Relaxed structures from a DFT study of these cases:
- an O vacancy with 2 N in place of 2 O beside it near the interface of amorphous HfO2 on amorphous In2O3
- an O vacancy near the interface of amorphous HfO2 on amorphous In2O3

They can include metastable forms and reference structures, such as a clean host or a free molecule. Learned potentials proposed many of the starting structures, and made any amorphous part.

A periodic cell (Hf40In52N2O155, charge +4, net moment 2 μB), relaxed in HSE06:
249
Lattice="11 0 0 0 11 0 0 0 26.2338" pbc="T T T"
O 10.894 9.512 0.036
Hf 5.315 5.557 0.181
Hf 7.699 8.212 0.293
O 5.8 9.525 0.263
O 9.493 7.25 0.389
O 1.076 0.879 0.505
O 10.893 4.583 0.483
In 9.781 0.215 0.643
O 3.709 6.593 0.6
O 7.701 0.876 0.734
In 1.65 5.775 0.878
O 2.667 3.75 0.976
O 2.79 9.777 1.111
In 0.741 2.869 1.26
In 5.696 0.421 1.365
In 4.28 8.395 1.483
O 3.768 1.374 1.576
O 8.631 9.449 1.734
O 9.89 1.994 1.828
O 6.468 7.523 1.866
In 7.932 2.888 1.962
O 5.499 4.787 2.006
In 10.627 8.455 1.973
O 1.424 7.472 2.219
In 2.11 0.24 2.421
O 6.081 2.144 2.584
In 4.179 3.196 2.634
O 0.994 5.005 2.919
O 8.171 4.722 3.105
O 0.159 10.328 3.076
O 1.337 2.076 3.21
O 5.559 10.289 3.221
In 7.332 9.152 3.331
In 6.439 6.019 3.404
O 4.121 7.652 3.478
In 10.071 5.457 3.556
In 10.296 1.534 3.85
O 9.881 7.537 3.78
In 2.277 6.637 3.909
O 8.255 2.02 4.028
O 3.477 4.583 4.148
In 6.325 1.032 4.475
O 2.628 10.656 4.454
O 4.352 2.078 4.618
In 1.552 3.729 4.56
O 7.037 7.602 4.632
O 10.406 3.564 4.699
In 4.146 9.18 4.892
O 7.764 10.445 4.929
In 0.732 9.737 5.024
In 8.196 3.71 5.286
O 6.308 5.051 5.351
O 2.121 8.216 5.48
O 10.658 0.581 5.647
O 1.337 5.69 5.63
O 9.152 5.567 5.682
In 8.849 7.596 5.7
In 4.701 3.786 5.788
In 3.155 1.012 6.021
O 6.692 2.452 6.151
O 5.009 10.773 6.194
O 1.821 2.707 6.357
O 10.247 9.015 6.458
O 4.541 7.97 6.638
In 8.901 10.739 6.572
In 10.767 4.997 6.889
In 5.954 6.4 6.975
In 2.585 6.884 7.141
O 4.148 5.276 7.276
In 0.336 1.687 7.44
O 9.747 3.18 7.423
O 7.451 7.838 7.355
O 1.864 0.056 7.453
O 4.17 2.453 7.52
In 5.954 1.371 7.73
In 5.661 9.379 7.862
O 7.361 10.799 8.043
O 1.522 5.191 8.196
O 10.081 6.505 8.225
O 10.05 0.23 8.306
In 0.221 9.361 8.394
In 2.954 3.802 8.533
O 7.263 5.141 8.559
O 1.634 7.848 8.901
O 4.733 0.039 8.994
In 8.291 7.035 9.109
In 8.672 3.44 9.188
O 5.406 7.831 9.229
O 1.499 2.369 9.32
In 2.699 0.559 9.373
O 6.618 2.459 9.467
In 0.49 6.067 9.747
O 9.523 8.879 9.69
In 6.007 4.449 10.025
In 8.717 10.857 9.953
O 1.164 10.376 10.056
O 10.182 4.451 10.152
O 4.039 4.578 10.259
O 9.249 1.875 10.624
In 5.634 0.974 10.765
O 6.825 10.239 10.83
In 0.265 2.913 11.068
In 5.978 8.328 11.076
O 3.642 1.198 11.161
N 7.691 7.1 11.195
In 1.589 8.801 11.166
O 1.5 4.868 11.461
O 0.257 7.253 11.491
O 7.341 4.278 11.57
In 9.386 8.189 11.791
N 3.398 7.757 11.959
O 9.089 10.218 12.136
In 3.393 5.005 12.211
O 6.66 1.338 12.502
In 8.285 2.646 12.463
O 1.02 1.785 12.699
O 10.149 3.75 12.916
In 7.76 5.801 12.921
In 3.088 1.965 12.973
In 0.19 5.541 13.026
O 1.125 9.697 12.995
O 4.497 3.471 13.092
O 3.302 8.109 13.128
O 5.772 8.854 13.099
In 7.176 10.442 13.146
O 9.52 6.834 13.529
In 10.426 10.755 13.623
O 9.333 1.53 13.978
O 4.008 5.852 14.054
O 1.627 4.021 14.16
O 7.34 3.548 14.31
O 3.721 0.767 14.472
O 6.46 6.101 14.52
Hf 0.213 2.624 14.55
In 2.283 10.247 14.648
Hf 4.922 7.84 14.743
O 9.219 9.294 14.696
Hf 5.429 4.136 14.844
O 0.82 6.367 14.833
O 7.058 0.2 15.108
O 0.639 0.548 15.141
Hf 10.449 7.801 15.416
Hf 8.05 2.067 15.635
Hf 2.493 5.416 15.552
O 6.593 8.371 15.638
O 9.744 3.462 15.721
O 1.231 8.778 15.686
O 4.053 9.536 15.671
O 3.65 3.737 15.899
Hf 5 0.483 16.134
O 5.955 2.411 16.172
O 3.509 7.105 16.24
O 9.197 6.284 16.288
Hf 8.15 9.886 16.541
O 9.264 0.633 16.577
O 1.008 2.451 16.557
Hf 7.237 6.684 16.592
O 5.826 5.158 16.705
O 9.951 8.904 17.061
Hf 0.229 0.767 17.381
Hf 9.414 4.519 17.373
O 1.903 4.984 17.403
Hf 2.35 8.418 17.363
O 6.295 10.574 17.419
O 3.673 0.95 17.504
O 8.066 3.016 17.532
Hf 2.661 3.02 17.652
O 7.593 8.206 17.812
O 1.48 10.252 17.909
Hf 6.318 3.832 18.088
O 0.813 7.353 18.094
O 7.714 5.45 18.324
O 4.498 3.208 18.56
O 10.722 4.35 18.771
O 8.549 10.2 18.811
O 1.594 1.584 18.902
O 10.167 1.47 19.013
Hf 10.162 8.509 19.063
O 3.276 8.934 19.13
Hf 6.6 9.576 19.147
Hf 2.983 0.03 19.394
Hf 1.315 5.723 19.39
O 2.212 3.792 19.619
O 3.219 6.203 19.633
O 5.841 7.779 19.551
O 5.011 10.668 19.888
O 9.049 7.168 19.95
Hf 0.311 2.832 20.139
O 6.129 4.417 20.104
Hf 7.142 6.346 20.337
Hf 8.988 0.512 20.415
O 10.56 9.914 20.392
Hf 4.142 3.55 20.534
O 7.247 1.736 20.578
O 0.486 7.453 20.589
Hf 4.052 7.593 20.633
O 3.692 1.593 20.805
O 7.23 10.167 21.049
O 0.36 4.861 21.144
O 2.022 10.609 21.201
O 9.653 2.382 21.315
O 8.476 5.056 21.32
Hf 5.682 0.688 21.548
O 5.477 6.571 21.664
Hf 7.485 3.409 21.85
O 3.247 4.627 21.939
Hf 9.913 6.478 21.899
Hf 0.896 9.043 21.865
O 1.144 2.392 21.976
O 5.418 2.772 22.143
O 7.823 7.493 22.051
O 2.763 7.947 22.144
O 9.299 0.072 22.382
O 10.016 8.458 22.697
O 4.296 10.834 22.712
Hf 2.55 1.005 22.794
Hf 8.05 9.504 22.912
Hf 1.358 4.383 22.996
O 6.516 4.71 23.231
O 0.601 6.369 23.203
Hf 10.272 1.68 23.275
O 6.794 0.248 23.492
O 8.279 2.698 23.495
Hf 6.596 6.72 23.527
Hf 4.465 4.35 23.582
O 0.86 0.444 23.725
O 6.181 8.752 23.673
O 3.023 2.77 23.791
O 1.147 8.907 23.933
O 10.822 3.551 24.011
O 9.137 6.229 23.974
O 4.682 6.327 24.237
Hf 2.616 7.235 24.156
O 2.571 5.175 24.389
Hf 5.037 10.248 24.553
O 3.165 0.42 24.832
Hf 10.436 7.83 24.785
O 8.569 8.989 24.838
O 9.386 1.034 25.005
O 3.506 8.894 24.957
Hf 7.454 1.704 25.082
In 9.433 4.605 25.263
O 5.492 1.114 25.538
O 4.946 3.841 25.501
O 6.875 6.563 25.614
Hf 1.783 10.13 25.553
O 1.195 7.18 25.654
In 3.531 2.245 25.855
O 7.898 3.497 26.129

A periodic cell (Hf40In52N2O155, charge +3, net moment 1 μB), relaxed in HSE06:
249
Lattice="11 0 0 0 11 0 0 0 26.2338" pbc="T T T"
O 10.879 9.503 0.038
Hf 5.392 5.594 0.254
Hf 7.683 8.164 0.269
O 5.787 9.508 0.276
O 9.488 7.228 0.379
O 1.042 0.865 0.527
O 10.896 4.563 0.462
In 9.792 0.218 0.645
O 3.713 6.547 0.574
O 7.708 0.849 0.735
In 1.662 5.738 0.821
O 2.652 3.715 0.985
O 2.764 9.762 1.111
In 0.722 2.865 1.292
In 5.694 0.397 1.373
In 4.24 8.362 1.448
O 3.76 1.346 1.584
O 6.365 7.298 1.674
O 8.603 9.386 1.725
O 9.872 1.987 1.861
In 7.914 2.886 1.984
O 5.493 4.718 2.041
In 10.645 8.414 1.954
O 1.45 7.422 2.179
In 2.091 0.221 2.428
O 6.076 2.102 2.595
In 4.162 3.164 2.647
O 0.972 4.955 2.899
O 8.155 4.723 3.121
O 0.151 10.283 3.067
O 1.322 2.05 3.23
O 5.579 10.267 3.236
In 6.387 6.024 3.413
In 7.399 9.236 3.363
O 4.157 7.621 3.452
In 10.069 5.441 3.571
O 9.946 7.526 3.795
In 10.276 1.537 3.887
In 2.289 6.592 3.874
O 8.233 2.028 4.051
O 3.455 4.589 4.146
In 6.301 1.037 4.507
O 7.098 7.622 4.529
O 2.63 10.636 4.458
O 4.326 2.09 4.619
In 1.538 3.713 4.57
O 10.394 3.552 4.725
In 4.156 9.158 4.876
In 0.728 9.694 5.014
O 7.784 10.484 4.964
In 8.156 3.727 5.29
O 6.28 5.098 5.376
O 2.143 8.178 5.415
O 1.295 5.676 5.609
O 10.67 0.554 5.656
O 9.141 5.553 5.679
In 8.856 7.576 5.7
In 4.688 3.797 5.795
In 3.149 0.997 6.034
O 6.65 2.486 6.157
O 5.025 10.796 6.178
O 1.81 2.678 6.351
O 10.261 8.99 6.464
O 4.559 7.989 6.632
In 8.932 10.711 6.612
In 10.741 4.957 6.898
In 5.92 6.39 7.08
In 2.543 6.845 7.089
O 4.099 5.282 7.262
O 7.459 7.83 7.319
O 9.725 3.142 7.441
O 1.877 0.048 7.478
In 0.344 1.67 7.467
O 4.166 2.46 7.521
In 5.947 1.376 7.742
In 5.675 9.381 7.861
O 7.367 10.81 8.043
O 1.48 5.114 8.181
O 10.047 6.47 8.224
O 10.082 0.199 8.338
In 0.243 9.321 8.437
In 2.949 3.784 8.561
O 7.229 5.132 8.568
O 1.632 7.776 8.781
O 4.728 0.02 8.993
In 8.27 7.04 9.112
In 8.676 3.44 9.22
O 5.508 7.793 9.21
O 1.498 2.336 9.338
In 2.692 0.526 9.415
O 6.619 2.431 9.484
In 0.497 6.064 9.727
O 9.5 8.871 9.669
In 8.713 10.852 9.97
In 6.005 4.403 10.061
O 1.243 10.246 10.092
O 10.204 4.444 10.152
O 4.044 4.612 10.216
O 9.26 1.867 10.631
In 5.629 0.935 10.78
O 6.814 10.206 10.819
In 0.293 2.939 11.088
In 5.972 8.282 11.11
O 3.649 1.232 11.175
N 7.72 7.096 11.207
In 1.744 8.726 11.272
O 7.412 4.274 11.532
O 1.547 4.873 11.479
O 0.265 7.25 11.454
In 9.423 8.2 11.774
N 3.387 7.612 12.033
In 3.468 5.3 12.142
O 9.096 10.228 12.127
O 6.672 1.321 12.501
In 8.295 2.636 12.462
O 1.048 1.824 12.712
O 10.148 3.78 12.924
In 7.814 5.794 12.92
In 3.112 2.114 12.964
O 4.494 3.642 13.023
In 0.231 5.559 13.024
O 1.068 9.683 13.004
O 5.847 8.833 13.121
O 3.418 8.193 13.21
In 7.197 10.425 13.164
O 9.56 6.863 13.532
In 10.418 10.772 13.634
O 9.329 1.545 13.982
O 1.6 4.05 14.216
O 4.053 5.877 14.182
O 7.323 3.56 14.288
O 3.719 0.839 14.443
O 6.514 6.12 14.511
Hf 0.211 2.641 14.561
In 2.312 10.261 14.565
Hf 4.884 7.831 14.748
O 9.185 9.321 14.691
Hf 5.418 4.191 14.827
O 0.85 6.42 14.829
O 7.039 0.233 15.114
O 0.647 0.569 15.138
Hf 10.46 7.837 15.4
Hf 8.033 2.097 15.634
Hf 2.497 5.442 15.569
O 9.728 3.49 15.719
O 6.581 8.4 15.676
O 1.224 8.839 15.677
O 4.04 9.585 15.661
O 3.647 3.746 15.903
Hf 4.982 0.502 16.116
O 5.951 2.448 16.185
O 9.216 6.323 16.295
O 3.485 7.151 16.294
Hf 8.137 9.912 16.533
O 9.249 0.666 16.572
O 0.986 2.47 16.574
Hf 7.245 6.722 16.578
O 5.816 5.206 16.694
O 9.971 8.98 17.042
Hf 2.317 8.461 17.349
Hf 0.212 0.776 17.371
Hf 9.41 4.545 17.369
O 1.9 4.995 17.418
O 6.277 10.591 17.422
O 3.668 0.971 17.508
O 8.057 3.046 17.534
Hf 2.654 3.032 17.653
O 7.662 8.229 17.828
O 1.462 10.284 17.939
Hf 6.298 3.859 18.06
O 0.785 7.371 18.073
O 7.704 5.474 18.314
O 4.487 3.231 18.568
O 10.713 4.364 18.772
O 8.537 10.242 18.812
O 1.589 1.607 18.909
O 10.163 1.483 19.018
Hf 10.124 8.526 19.034
O 3.261 8.962 19.123
Hf 6.597 9.597 19.14
Hf 2.972 0.054 19.391
Hf 1.305 5.742 19.379
O 5.842 7.79 19.504
O 2.207 3.81 19.632
O 3.207 6.217 19.634
O 5.002 10.67 19.903
O 9.055 7.161 19.951
Hf 0.309 2.846 20.137
O 6.131 4.423 20.096
Hf 7.144 6.353 20.309
Hf 8.988 0.526 20.42
O 10.542 9.912 20.382
Hf 4.142 3.571 20.544
O 7.246 1.743 20.596
O 0.483 7.461 20.568
Hf 4.044 7.627 20.594
O 3.692 1.61 20.808
O 0.346 4.87 21.144
O 7.226 10.176 21.053
O 2.003 10.634 21.207
O 9.655 2.392 21.323
O 8.466 5.066 21.316
Hf 5.677 0.7 21.552
O 5.468 6.595 21.612
Hf 0.89 9.045 21.842
Hf 7.473 3.424 21.855
Hf 9.921 6.479 21.884
O 1.147 2.405 21.979
O 3.25 4.64 21.96
O 7.816 7.506 22.045
O 5.415 2.777 22.149
O 2.773 7.986 22.119
O 9.303 0.078 22.389
O 10.016 8.461 22.686
O 4.291 10.856 22.727
Hf 2.543 1.018 22.802
Hf 8.05 9.509 22.907
Hf 1.362 4.396 22.991
O 6.489 4.731 23.211
O 0.668 6.403 23.154
Hf 10.272 1.697 23.277
O 6.795 0.262 23.505
O 8.272 2.723 23.51
Hf 6.527 6.75 23.47
Hf 4.457 4.36 23.621
O 6.163 8.781 23.658
O 0.86 0.475 23.753
O 3.034 2.773 23.805
O 1.139 8.931 23.918
O 10.822 3.566 24
O 9.23 6.218 23.955
Hf 2.604 7.237 24.123
O 4.635 6.365 24.179
O 2.548 5.172 24.42
Hf 5.025 10.259 24.561
Hf 10.436 7.832 24.768
O 8.557 8.971 24.83
O 3.161 0.429 24.854
O 9.39 1.048 25.011
O 3.492 8.9 24.954
Hf 7.457 1.702 25.089
In 9.422 4.602 25.258
O 4.957 3.884 25.537
O 6.911 6.536 25.505
Hf 1.77 10.134 25.545
O 5.492 1.121 25.555
O 1.189 7.188 25.638
In 3.55 2.258 25.868
O 7.895 3.496 26.15

A periodic cell (Hf40In52N2O155, charge +2), relaxed in HSE06:
249
Lattice="11 0 0 0 11 0 0 0 26.2338" pbc="T T T"
O 10.87 9.494 0.032
Hf 5.436 5.565 0.29
Hf 7.686 8.134 0.261
O 5.767 9.488 0.289
O 10.907 4.544 0.437
O 9.488 7.207 0.366
O 1.025 0.858 0.54
In 9.79 0.215 0.646
O 3.743 6.504 0.555
O 7.699 0.842 0.738
In 1.681 5.709 0.757
O 2.654 3.694 0.989
O 2.744 9.746 1.103
In 0.715 2.866 1.33
In 5.687 0.378 1.387
In 4.213 8.335 1.412
O 3.752 1.325 1.593
O 6.384 7.217 1.627
O 8.609 9.374 1.706
O 9.862 1.974 1.88
In 10.67 8.388 1.939
In 7.902 2.877 2.002
O 5.5 4.686 2.072
O 1.473 7.37 2.138
In 2.081 0.204 2.432
O 6.068 2.079 2.605
In 4.154 3.142 2.664
O 0.961 4.902 2.881
O 8.153 4.715 3.127
O 0.168 10.242 3.071
O 1.317 2.026 3.249
O 5.6 10.262 3.26
In 6.383 6.029 3.426
O 4.186 7.604 3.416
In 7.445 9.274 3.371
In 10.076 5.418 3.577
In 2.306 6.555 3.841
O 9.983 7.507 3.778
In 10.26 1.525 3.912
O 8.218 2.028 4.062
O 3.441 4.592 4.148
In 6.3 1.034 4.537
O 7.14 7.631 4.478
O 2.65 10.627 4.469
O 4.321 2.107 4.63
In 1.525 3.699 4.589
O 10.382 3.527 4.73
In 4.183 9.146 4.853
In 0.752 9.677 5.026
O 7.828 10.496 4.979
In 8.149 3.731 5.302
O 6.279 5.125 5.396
O 2.172 8.143 5.355
O 1.258 5.663 5.593
O 10.686 0.54 5.668
O 9.153 5.546 5.667
In 8.887 7.571 5.678
In 4.694 3.814 5.808
In 3.164 0.992 6.053
O 6.643 2.506 6.169
O 5.064 10.83 6.17
O 1.814 2.66 6.358
O 10.306 8.969 6.469
O 4.58 8.027 6.619
In 8.971 10.671 6.644
In 10.717 4.964 6.932
In 2.521 6.818 7.041
In 5.915 6.418 7.134
O 4.08 5.302 7.247
O 7.507 7.856 7.244
O 1.897 0.045 7.5
In 0.353 1.665 7.491
O 4.174 2.474 7.528
O 9.726 3.134 7.459
In 5.955 1.39 7.763
In 5.72 9.387 7.852
O 7.394 10.829 8.055
O 1.454 5.08 8.185
O 9.989 6.447 8.268
O 10.121 0.179 8.37
In 0.281 9.312 8.493
In 2.945 3.78 8.578
O 7.224 5.113 8.583
O 1.625 7.73 8.696
O 4.742 0.003 8.988
In 8.186 7.095 9.123
O 5.74 7.726 9.131
In 8.685 3.479 9.242
In 2.707 0.503 9.446
O 1.507 2.314 9.355
O 6.616 2.415 9.513
In 0.497 6.087 9.726
O 9.496 8.88 9.658
In 8.693 10.856 9.982
In 6.002 4.38 10.087
O 1.367 10.13 10.139
O 10.23 4.451 10.175
O 4.045 4.627 10.194
O 9.26 1.881 10.628
In 5.639 0.9 10.802
O 6.779 10.153 10.836
In 0.31 2.953 11.102
O 3.667 1.257 11.185
N 7.693 7.153 11.231
In 5.826 8.233 11.17
In 1.91 8.671 11.416
O 7.436 4.304 11.534
O 1.572 4.887 11.498
O 0.324 7.28 11.46
In 9.448 8.214 11.745
N 3.725 7.662 11.873
In 3.496 5.435 12.106
O 9.129 10.25 12.102
O 6.712 1.307 12.5
In 8.3 2.66 12.464
O 1.062 1.839 12.722
O 10.158 3.791 12.932
In 7.8 5.865 12.915
In 3.125 2.187 12.962
O 4.495 3.722 13.002
In 0.241 5.571 13.026
O 1.067 9.7 13.016
O 3.485 8.263 13.198
O 6.002 8.801 13.235
In 7.249 10.415 13.177
O 9.584 6.9 13.524
In 10.425 10.797 13.627
O 9.325 1.563 13.987
O 1.592 4.066 14.235
O 4.064 5.909 14.216
O 7.296 3.564 14.283
O 3.716 0.897 14.447
O 6.552 6.137 14.548
In 2.329 10.282 14.547
Hf 0.206 2.659 14.567
Hf 4.851 7.899 14.717
O 9.143 9.356 14.68
Hf 5.409 4.241 14.824
O 0.829 6.435 14.845
O 7.023 0.27 15.135
O 0.644 0.583 15.141
Hf 10.449 7.868 15.388
Hf 8.016 2.131 15.631
Hf 2.494 5.476 15.571
O 9.717 3.532 15.709
O 1.216 8.858 15.656
O 4.029 9.633 15.665
O 6.527 8.427 15.811
O 3.639 3.772 15.908
Hf 4.976 0.529 16.114
O 5.944 2.482 16.216
O 9.205 6.377 16.309
O 3.441 7.184 16.317
Hf 8.132 9.96 16.536
O 9.234 0.713 16.57
O 0.963 2.482 16.584
Hf 7.218 6.756 16.6
O 5.793 5.234 16.709
O 10.016 9.116 17.009
Hf 2.258 8.464 17.346
Hf 0.195 0.773 17.36
Hf 9.402 4.579 17.358
O 1.875 5.011 17.417
O 6.256 10.602 17.44
O 3.675 1 17.525
O 8.057 3.079 17.532
Hf 2.635 3.056 17.648
O 7.827 8.251 17.878
O 1.488 10.321 17.913
Hf 6.28 3.868 18.047
O 0.703 7.382 18.054
O 7.685 5.486 18.32
O 4.465 3.261 18.572
O 10.69 4.367 18.773
O 8.499 10.313 18.801
O 1.577 1.622 18.909
O 10.158 1.482 19.027
Hf 10 8.525 18.969
O 3.229 8.976 19.109
Hf 6.586 9.602 19.136
Hf 2.958 0.067 19.37
Hf 1.267 5.756 19.373
O 5.841 7.768 19.414
O 2.188 3.825 19.638
O 3.169 6.242 19.614
O 4.982 10.637 19.927
O 9.039 7.122 19.97
Hf 0.296 2.85 20.133
O 6.121 4.41 20.105
Hf 7.129 6.34 20.297
O 10.491 9.879 20.34
Hf 8.98 0.534 20.421
Hf 4.125 3.568 20.545
Hf 4.029 7.653 20.543
O 7.228 1.735 20.608
O 0.462 7.438 20.559
O 3.687 1.606 20.802
O 0.322 4.861 21.15
O 7.215 10.165 21.055
O 1.961 10.65 21.195
O 9.64 2.391 21.33
O 8.446 5.056 21.323
Hf 5.662 0.692 21.559
O 5.455 6.631 21.565
Hf 0.862 9.034 21.794
Hf 7.448 3.422 21.858
Hf 9.912 6.464 21.871
O 1.136 2.403 21.977
O 3.237 4.644 21.964
O 7.799 7.503 22.051
O 2.764 8.006 22.076
O 5.395 2.768 22.162
O 9.306 0.068 22.391
O 10.005 8.451 22.672
O 4.27 10.855 22.734
Hf 2.521 1.012 22.799
Hf 8.046 9.5 22.902
Hf 1.352 4.39 22.989
O 0.689 6.409 23.132
O 6.453 4.744 23.19
Hf 10.256 1.698 23.28
Hf 6.469 6.766 23.44
O 6.783 0.268 23.507
O 8.251 2.733 23.522
Hf 4.435 4.355 23.629
O 6.149 8.795 23.656
O 0.847 0.496 23.778
O 3.015 2.768 23.807
O 1.126 8.945 23.884
O 10.807 3.565 23.991
O 9.267 6.205 23.953
O 4.58 6.381 24.101
Hf 2.585 7.239 24.074
O 2.521 5.166 24.44
Hf 5.008 10.259 24.564
Hf 10.434 7.827 24.747
O 8.552 8.96 24.823
O 3.149 0.426 24.861
O 3.475 8.894 24.942
O 9.373 1.049 25.015
Hf 7.442 1.7 25.096
In 9.413 4.595 25.258
O 4.957 3.879 25.538
O 6.894 6.53 25.459
Hf 1.753 10.125 25.532
O 5.481 1.11 25.568
O 1.193 7.205 25.619
In 3.541 2.248 25.874
O 7.878 3.502 26.165

A periodic cell (Hf40In52N2O155, charge +2, net moment 2 μB), relaxed in HSE06:
249
Lattice="11 0 0 0 11 0 0 0 26.2338" pbc="T T T"
O 10.865 9.498 0.026
O 9.523 7.169 0.304
Hf 7.717 8.114 0.251
O 5.773 9.435 0.322
O 10.979 4.543 0.422
Hf 5.616 5.47 0.352
In 1.803 5.652 0.535
O 3.903 6.407 0.504
In 9.812 0.228 0.64
O 1.035 0.849 0.577
O 7.717 0.864 0.75
O 2.704 3.657 0.997
O 2.711 9.704 1.103
In 4.164 8.277 1.314
In 5.713 0.323 1.416
In 0.751 2.89 1.421
O 3.776 1.271 1.617
O 6.582 7.057 1.618
O 8.645 9.347 1.694
O 9.903 1.954 1.922
In 10.749 8.308 1.891
In 7.929 2.814 2.031
O 1.532 7.202 2.043
O 5.575 4.588 2.132
In 2.102 0.157 2.455
O 6.101 2.001 2.65
In 4.198 3.064 2.706
O 0.995 4.73 2.915
O 0.235 10.13 3.085
O 8.234 4.627 3.159
O 1.348 1.938 3.308
O 4.236 7.542 3.31
O 5.654 10.204 3.304
In 6.495 5.951 3.438
In 7.513 9.225 3.376
In 10.156 5.329 3.604
O 10.065 7.423 3.737
In 2.373 6.422 3.756
In 10.293 1.44 3.957
O 8.256 1.94 4.083
O 3.481 4.518 4.17
O 7.208 7.574 4.472
O 2.703 10.548 4.521
In 6.347 0.96 4.575
O 4.346 2.036 4.67
In 1.578 3.592 4.654
O 10.425 3.424 4.809
In 4.239 9.051 4.78
In 0.815 9.555 5.032
O 7.901 10.419 5.005
In 8.214 3.648 5.322
O 2.251 8.005 5.263
O 6.347 5.062 5.399
O 1.277 5.564 5.578
In 8.979 7.506 5.639
O 10.742 0.438 5.707
O 9.205 5.479 5.668
In 4.766 3.746 5.826
In 3.222 0.885 6.123
O 6.696 2.458 6.191
O 5.148 10.802 6.21
O 1.86 2.541 6.433
O 10.395 8.862 6.479
O 4.668 7.995 6.559
In 9.043 10.528 6.68
In 10.749 4.864 6.938
In 2.562 6.7 6.971
In 5.989 6.39 7.085
O 4.151 5.25 7.237
O 7.611 7.841 7.196
In 0.376 1.54 7.536
O 4.241 2.396 7.522
O 9.763 3.025 7.474
O 1.93 10.903 7.612
In 6.014 1.317 7.771
In 5.77 9.336 7.826
O 7.459 10.759 8.082
O 1.498 4.956 8.167
O 10.048 6.366 8.27
O 10.184 0.027 8.44
In 2.929 3.603 8.552
O 7.301 5.075 8.567
O 1.675 7.623 8.593
In 0.404 9.23 8.601
O 4.75 10.925 8.992
In 8.269 7.088 9.07
O 5.884 7.627 9.05
In 8.726 3.427 9.233
O 1.509 2.154 9.393
O 6.668 2.336 9.52
In 2.7 0.33 9.572
In 0.589 6.008 9.697
O 9.572 8.766 9.757
In 6.008 4.31 9.973
In 8.686 10.762 10.005
O 4.055 4.341 10.172
O 10.275 4.391 10.15
O 1.46 9.907 10.402
O 9.269 1.824 10.63
In 5.644 0.776 10.783
O 6.744 9.991 10.781
In 0.313 2.875 11.102
In 5.775 8.111 11.102
O 3.687 1.142 11.249
N 7.739 7.07 11.23
N 3.779 7.316 11.399
O 7.437 4.351 11.467
O 1.598 4.68 11.492
O 0.489 7.107 11.457
In 9.699 8.21 11.838
In 2.011 8.553 11.85
In 3.507 5.291 12.021
O 9.009 10.223 12.079
In 8.244 2.619 12.4
O 6.716 1.206 12.46
O 1.051 1.758 12.751
O 10.112 3.762 12.897
In 3.124 2.146 12.963
In 0.265 5.501 12.994
In 7.857 5.709 13.026
O 4.458 3.713 13.061
O 5.822 8.75 13.148
In 7.161 10.307 13.246
O 0.207 9.012 13.297
O 9.554 6.811 13.455
O 3.127 9.023 13.525
In 10.238 10.812 13.648
O 9.258 1.61 13.988
O 3.948 6.07 14.127
O 7.261 3.618 14.197
O 1.515 4.086 14.245
O 6.547 6.123 14.533
O 3.688 0.992 14.558
Hf 0.148 2.671 14.562
Hf 4.571 8.097 14.707
O 8.82 9.41 14.664
Hf 5.362 4.333 14.838
O 0.788 6.495 14.789
In 2.269 10.428 14.769
O 6.918 0.377 15.145
O 0.539 0.566 15.102
Hf 10.482 8.026 15.187
Hf 7.962 2.234 15.62
Hf 2.425 5.546 15.551
O 9.692 3.619 15.676
O 1.213 8.905 15.729
O 6.249 8.486 15.787
O 3.586 3.876 15.899
O 3.894 9.768 16.027
Hf 4.935 0.625 16.199
O 5.909 2.628 16.212
O 9.152 6.508 16.223
O 3.373 7.229 16.306
Hf 7.132 6.87 16.498
Hf 8.079 10.082 16.526
O 9.172 0.831 16.564
O 0.935 2.465 16.555
O 5.716 5.352 16.698
O 10.009 9.284 16.912
Hf 9.376 4.735 17.295
Hf 0.122 0.824 17.413
O 1.771 5.075 17.385
Hf 2.287 8.559 17.385
O 8.031 3.226 17.484
O 6.263 10.749 17.486
O 3.659 1.172 17.607
Hf 2.577 3.141 17.655
O 7.785 8.376 17.773
O 1.493 10.429 17.908
Hf 6.246 3.994 18.023
O 0.681 7.494 18.093
O 7.638 5.62 18.258
O 4.407 3.441 18.553
O 10.619 4.467 18.764
O 8.496 10.376 18.811
O 1.507 1.712 18.927
Hf 9.96 8.621 18.87
O 10.095 1.57 19.04
Hf 6.574 9.687 19.142
O 3.199 9.083 19.17
Hf 2.93 0.173 19.391
Hf 1.213 5.843 19.362
O 5.83 7.858 19.381
O 2.141 3.914 19.636
O 3.13 6.328 19.559
O 9.017 7.228 19.918
O 4.974 10.732 19.928
Hf 0.241 2.949 20.141
O 6.126 4.47 20.087
Hf 7.129 6.411 20.246
O 10.499 9.932 20.278
Hf 8.955 0.596 20.44
Hf 4.098 3.663 20.534
Hf 4.016 7.709 20.511
O 7.216 1.8 20.62
O 0.45 7.463 20.593
O 3.667 1.702 20.792
O 7.206 10.238 21.062
O 0.283 4.918 21.163
O 1.93 10.753 21.209
O 8.431 5.13 21.285
O 9.604 2.465 21.351
O 5.457 6.677 21.496
Hf 5.644 0.774 21.559
Hf 0.84 9.104 21.749
Hf 9.895 6.532 21.848
Hf 7.44 3.497 21.853
O 1.104 2.474 21.985
O 3.202 4.711 21.976
O 7.791 7.565 22.035
O 2.757 8.093 22.032
O 5.375 2.848 22.152
O 9.32 0.114 22.391
O 10.002 8.511 22.649
O 4.259 10.935 22.745
Hf 2.487 1.079 22.816
Hf 8.046 9.549 22.904
Hf 1.325 4.445 23.001
O 0.698 6.473 23.136
O 6.437 4.806 23.18
Hf 10.234 1.772 23.295
Hf 6.418 6.83 23.387
O 6.78 0.329 23.526
O 8.214 2.785 23.532
Hf 4.426 4.4 23.63
O 6.14 8.859 23.632
O 0.828 0.591 23.821
O 3.005 2.821 23.819
O 1.13 9.032 23.839
O 9.297 6.242 23.928
O 4.51 6.448 23.937
O 10.776 3.637 23.996
Hf 2.585 7.311 24.001
O 2.486 5.216 24.5
Hf 5.006 10.304 24.553
Hf 10.456 7.863 24.705
O 8.564 8.984 24.811
O 3.144 0.454 24.874
O 3.486 8.923 24.937
O 9.358 1.113 25.032
Hf 7.432 1.753 25.108
In 9.425 4.686 25.313
O 6.87 6.57 25.391
O 5.001 3.874 25.509
Hf 1.743 10.148 25.535
O 5.49 1.101 25.612
O 1.243 7.31 25.594
In 3.568 2.248 25.889
O 7.853 3.589 26.21
